Relaxed crystal structures

PbZrSe3 (Pnma), relaxed in r2SCAN:
{"group": "Pnma", "cell": {"a": 7.421, "b": 10.19, "c": 7.015}, "sites": [["Pb", "4c", 0.0781, 0.25, 0.474], ["Zr", "4a", 0, 0, 0], ["Se", "4c", 0.4774, 0.25, 0.6169], ["Se", "8d", 0.192, 0.5563, 0.6857]]}

PbZrS3 (Pnma), relaxed in r2SCAN:
{"group": "Pnma", "cell": {"a": 7.099, "b": 9.778, "c": 6.762}, "sites": [["Pb", "4c", 0.0691, 0.25, 0.4797], ["Zr", "4a", 0, 0, 0], ["S", "4c", 0.4779, 0.25, 0.6084], ["S", "8d", 0.1954, 0.5533, 0.6905]]}

HgTeO3 (Pnma), relaxed in r2SCAN:
{"group": "Pnma", "cell": {"a": 6.162, "b": 8.265, "c": 6.324}, "sites": [["Te", "4c", 0.0265, 0.25, 0.5032], ["Hg", "4a", 0, 0, 0], ["O", "4c", 0.1218, 0.25, 0.7788], ["O", "8d", 0.1984, 0.0773, 0.3905]]}

CdTeO3 (Pnma), relaxed in r2SCAN:
{"group": "Pnma", "cell": {"a": 6.355, "b": 8.021, "c": 5.621}, "sites": [["Te", "4c", -0.0017, 0.25, 0.4857], ["Cd", "4a", 0, 0, 0], ["O", "4c", 0.0757, 0.25, 0.8096], ["O", "8d", 0.1726, 0.0757, 0.3664]]}

BaZrTe3 (Pnma), relaxed in r2SCAN:
{"group": "Pnma", "cell": {"a": 8.173, "b": 11.215, "c": 7.66}, "sites": [["Ba", "4c", 0.0924, 0.25, 0.466], ["Zr", "4a", 0, 0, 0], ["Te", "4c", 0.497, 0.25, 0.5901], ["Te", "8d", 0.1924, 0.5428, 0.686]]}

BaTiS3 (Pnma), relaxed in r2SCAN:
{"group": "Pnma", "cell": {"a": 6.794, "b": 9.616, "c": 6.856}, "sites": [["Ba", "4c", 0.0156, 0.25, 0.4982], ["Ti", "4a", 0, 0, 0], ["S", "4c", 0.5011, 0.25, 0.5421], ["S", "8d", 0.233, 0.5218, 0.7339]]}
